Orthorhombic K2PdF3I from first principles

This crystal was built from Cs2PdF3Br (Amm2; itself a constructed crystal) by replacing Br by I, then replacing Cs by K.

We optimised the atoms and lattice with plane-wave HSE06 in VASP, keeping the symmetry. For comparison we relaxed it with r2SCAN (VASP), the machine-learned potential SevenNet-l3i5 and PBEsol (Quantum ESPRESSO).

Computing times, on virtual CPUs of a shared Intel Xeon server
Method | k-points | One run
HSE06 (VASP) | 4×3×3 | not given
PBEsol (Quantum ESPRESSO) | 6×4×4 | 2.6 min on 2 CPUs
r2SCAN (VASP) | 6×4×4 | not given
HSEsol (VASP) | 4×2×2 | not given
SevenNet-l3i5 | n/a | under 1 s on 1 CPU
One run is the wall time to compute the 7-atom cell from scratch, at fixed geometry with those k-points, plus any analysis of its bands, orbitals and charges, which differs between methods. Semilocal runs correct the energies, forces and stresses of HSE06 (VASP) for a coarse k-mesh, and a single run's time leaves them out.

Spin-orbit coupling is left out of the properties listed below, though the crystal holds I. The formation energy's elemental references include the I2 molecule. The HSE06 k-mesh is coarse, which can put its gap about 0.05 eV off.

Property | HSE06 | r2SCAN | SevenNet-l3i5 | PBEsol
Band gap (eV) | 1.72 | 0.52 | n/a | 0.21
Formation energy (eV/atom) | −2.011 | −2.086 | −1.910 | −1.874
Volume per atom (Å³) | 22.36 | 21.43 | 22.03 | 20.93
Bulk modulus (GPa) | n/a | n/a | 19 | n/a
Harmonic-mean electron mass (m_e) | n/a | 0.917 | n/a | n/a

In HSE06 the gap is nearly direct; the valence edge is mainly I p. TASK in the program GPAW has no result, as it didn't converge within the allowed steps.

At 0 K, SevenNet-l3i5 finds no imaginary vibration in a supercell of 56 atoms.

The crystal is orthorhombic (Amm2). Its primitive cell in POSCAR format:
K2PdF3I
1.0
-3.8368 0 0
0 -5.1902 3.9301
0 5.1902 3.9301
F I Pd K
3 1 1 2
Direct
0.5 0.0235 0.0235
0.5 0.4645 0.0846
0.5 0.0846 0.4645
0.5 0.6069 0.6069
0.5 0.2834 0.2834
0 0.1804 0.7846
0 0.7846 0.1804

K has 6 F at 2.78 to 2.99 Å; Pd has 3 F at 1.97 to 2.04 and 1 I at 2.54 Å.